Relaxed structures: P63/mmc LiNbO2(0001) on P63/mmc WSe2(0001)

4 cells of LiNbO2(0001) on 3 of WSe2(0001), with [2-1-10] along [1-100]; the film is strained by −1.3% and −1.3% in the plane and +0.5% along its normal. The learned potential PET-MAD placed the film on the substrate, for up to three pairs of terminations. DFT then relaxed up to 6 Å on each side of the interface, with the rest of the substrate held and the rest of the film rigid, and the same atoms of each slab alone.

The interface (16 Li, 16 Nb, 32 O, 24 Se and 12 W atoms), relaxed in r2SCAN+rVV10:
100
Lattice="0 5.7146 0 -4.949 -2.8573 0 0 0 60.48" pbc="T T F"
Se -4.942 0.946 7.469
Se -1.643 0.946 7.469
Se -3.293 3.803 7.469
W -4.945 -0.959 9.132
W -3.296 1.898 9.132
W -1.646 4.755 9.132
Se -4.945 0.945 10.793
Se -1.646 0.945 10.793
Se -3.295 3.802 10.793
Se -1.65 -0.952 14.108
Se -3.299 1.905 14.108
Se 0 1.905 14.108
W -3.299 -1.905 15.775
W -1.65 0.952 15.775
W 0 3.81 15.775
Se -1.65 -0.952 17.441
Se -3.299 1.905 17.441
Se 0 1.905 17.441
Se -3.299 -1.905 20.65
Se -1.65 0.952 20.65
Se 0 3.81 20.65
W -1.65 -0.952 22.316
W -3.299 1.905 22.316
W 0 1.905 22.316
Se -3.299 -1.905 23.983
Se -1.65 0.952 23.983
Se 0 3.81 23.983
Se -1.669 -0.958 27.222
Se -3.31 1.897 27.23
Se -0.012 1.907 27.198
W -3.337 -1.891 28.888
W -1.629 0.955 28.886
W -0.023 3.785 28.891
Se -3.308 1.894 30.535
Se -1.667 -0.958 30.556
Se -0.015 1.907 30.586
Li -2.603 0.52 32.889
Li -2.611 3.381 32.886
O -3.424 -0.908 33.879
O -1.02 0.522 33.945
O -3.424 1.95 33.893
O -1.02 3.376 33.946
Nb -4.297 -2.337 35.196
Nb -1.805 -0.909 35.242
Nb -4.297 0.52 35.196
Nb -1.805 1.949 35.246
O -3.474 -0.908 36.543
O -3.474 1.949 36.545
O -0.977 0.521 36.563
O -0.977 3.378 36.563
Li -2.647 0.52 37.818
Li -0.155 1.949 37.816
Li -2.646 3.377 37.818
Li -0.156 4.807 37.816
O -4.288 -2.337 39.099
O -1.814 -0.909 39.099
O -4.288 0.52 39.099
O -1.814 1.949 39.099
Nb -3.463 -0.91 40.433
Nb -0.988 0.519 40.433
Nb -3.463 1.947 40.433
Nb -0.988 3.376 40.433
O -4.288 -2.339 41.766
O -1.814 -0.91 41.766
O -4.288 0.518 41.766
O -1.814 1.947 41.766
Li -2.637 0.519 43.038
Li -0.163 1.947 43.038
Li -2.637 3.376 43.038
Li -0.163 4.805 43.038
O -3.461 -0.911 44.312
O -0.986 0.518 44.312
O -3.461 1.947 44.312
O -0.986 3.375 44.312
Nb -4.285 -2.34 45.643
Nb -1.811 -0.911 45.643
Nb -4.285 0.517 45.643
Nb -1.811 1.946 45.643
O -3.461 -0.91 46.975
O -0.987 0.519 46.975
O -3.461 1.947 46.975
O -0.987 3.376 46.975
Li -2.64 0.52 48.249
Li -0.15 1.947 48.245
Li -2.64 3.377 48.249
Li -0.15 4.804 48.245
O -4.272 -2.335 49.517
O -1.828 -0.907 49.486
O -4.272 0.522 49.517
O -1.828 1.951 49.486
Nb -0.997 0.52 50.808
Nb -0.997 3.377 50.808
Nb -3.45 -0.909 50.865
Nb -3.45 1.949 50.865
O -1.795 -0.909 52.128
O -1.795 1.948 52.128
O -4.311 -2.338 52.199
O -4.311 0.52 52.199
Li -0.205 1.95 53.043
Li -0.205 4.808 53.043

The strained slab of P63/mmc LiNbO2(0001) alone (16 Li, 16 Nb and 32 O atoms), relaxed in r2SCAN+rVV10:
64
Lattice="0 5.7146 0 -4.949 -2.8573 0 0 0 33.6" pbc="T T F"
Li -2.608 0.517 6.74
Li -2.608 3.374 6.74
O -3.428 -0.912 7.621
O -3.428 1.946 7.621
O -1.016 0.517 7.693
O -1.016 3.375 7.693
Nb -4.298 -2.34 8.961
Nb -1.806 -0.911 9.009
Nb -4.298 0.517 8.961
Nb -1.806 1.946 9.009
O -3.477 -0.911 10.309
O -0.977 0.517 10.33
O -3.477 1.946 10.309
O -0.977 3.375 10.33
Li -2.648 0.518 11.596
Li -0.158 1.947 11.594
Li -2.648 3.375 11.596
Li -0.158 4.804 11.594
O -4.292 -2.339 12.861
O -1.818 -0.91 12.861
O -4.292 0.519 12.861
O -1.818 1.947 12.861
Nb -3.467 -0.911 14.195
Nb -0.992 0.517 14.195
Nb -3.467 1.946 14.195
Nb -0.992 3.374 14.195
O -4.293 -2.341 15.528
O -1.818 -0.912 15.528
O -4.293 0.517 15.528
O -1.818 1.945 15.528
Li -2.641 0.517 16.8
Li -0.167 1.946 16.8
Li -2.641 3.374 16.8
Li -0.167 4.803 16.8
O -3.465 -0.912 18.073
O -0.99 0.516 18.073
O -3.465 1.945 18.073
O -0.99 3.374 18.073
Nb -4.289 -2.341 19.405
Nb -1.815 -0.913 19.405
Nb -4.289 0.516 19.405
Nb -1.815 1.944 19.405
O -3.465 -0.912 20.737
O -0.991 0.517 20.737
O -3.465 1.946 20.737
O -0.991 3.374 20.737
Li -2.644 0.518 22.011
Li -0.154 1.945 22.007
Li -2.644 3.375 22.011
Li -0.154 4.803 22.007
O -1.832 -0.908 23.248
O -1.832 1.949 23.248
O -4.276 -2.337 23.279
O -4.276 0.521 23.279
Nb -3.454 -0.91 24.627
Nb -1.001 0.518 24.57
Nb -3.454 1.947 24.627
Nb -1.001 3.375 24.57
O -1.799 -0.911 25.89
O -1.799 1.946 25.89
O -4.316 -2.339 25.96
O -4.316 0.518 25.96
Li -0.209 1.949 26.804
Li -0.209 4.806 26.804
